Trigonal KGaPH from first principles

This crystal was modelled from NaGaPH (P3m1; itself a constructed crystal) by replacing Na by K.

VASP relaxed the cell in r2SCAN, with PBE PAW potentials (H, P, K_sv, Ga_d), a 520 eV cutoff, Gaussian smearing of 0.02 eV. That geometry also served for the hybrid HSE06 (VASP) and PBEsol+D3(BJ)+SOC (GPAW). A copy was also relaxed with PBEsol (Quantum ESPRESSO).

Computing times, on virtual CPUs of a shared Intel Xeon server
Method | k-points | One run
r2SCAN (VASP) | 9×9×5 | not given
PBEsol (Quantum ESPRESSO) | 9×9×5 | not given
PBEsol+D3(BJ)+SOC (GPAW) | 9×9×5 | 42 s on 2 CPUs
MS2 (GPAW) | 9×9×5 | 55 s on 2 CPUs
TASK (VASP) | 9×9×5 | not given
HSE06 (VASP) | 5×5×3 | not given
DD-RSH-CAM (VASP) | 5×5×3 | not given
One run is the wall time to compute the 4-atom cell from scratch, at fixed geometry with those k-points, plus any analysis of its bands, orbitals and charges, which differs between methods. One run of DD-RSH-CAM (VASP) leaves out the run for its permittivity.

The formation energy's elemental references include orthorhombic P.

The crystal is trigonal (P3m1). Its primitive cell in POSCAR format:
KGaPH
1.0
3.9216 0 0
-1.9608 3.3962 0
0 0 5.9796
H K P Ga
1 1 1 1
Direct
0.3333 0.6667 0.2082
0 0 0.0084
0.6667 0.3333 0.6087
0.3333 0.6667 0.4817

K has 3 H at 2.56 Å; Ga has 1 H at 1.64 and 3 P at 2.39 Å.

At 0 K, PBEsol finds no imaginary vibration at the zone centre.

Property | Method and value
Band gap (eV) | r2SCAN gives 2.33, HSE06 gives 2.79, PBEsol gives 1.85, PBEsol+D3(BJ)+SOC gives 1.82
Formation energy (eV/atom) | r2SCAN gives −0.496, PBEsol gives −0.404
Volume per atom (Å³) | r2SCAN gives 19.91, PBEsol gives 19.50
Mean static permittivity | PBEsol gives 10.0
Bulk modulus (GPa) | PBEsol gives 39
Harmonic-mean electron mass (m_e) | r2SCAN gives 0.169, PBEsol gives 0.150, PBEsol+D3(BJ)+SOC gives 0.149

In r2SCAN the gap is direct; the conduction edge is mainly Ga s and P s.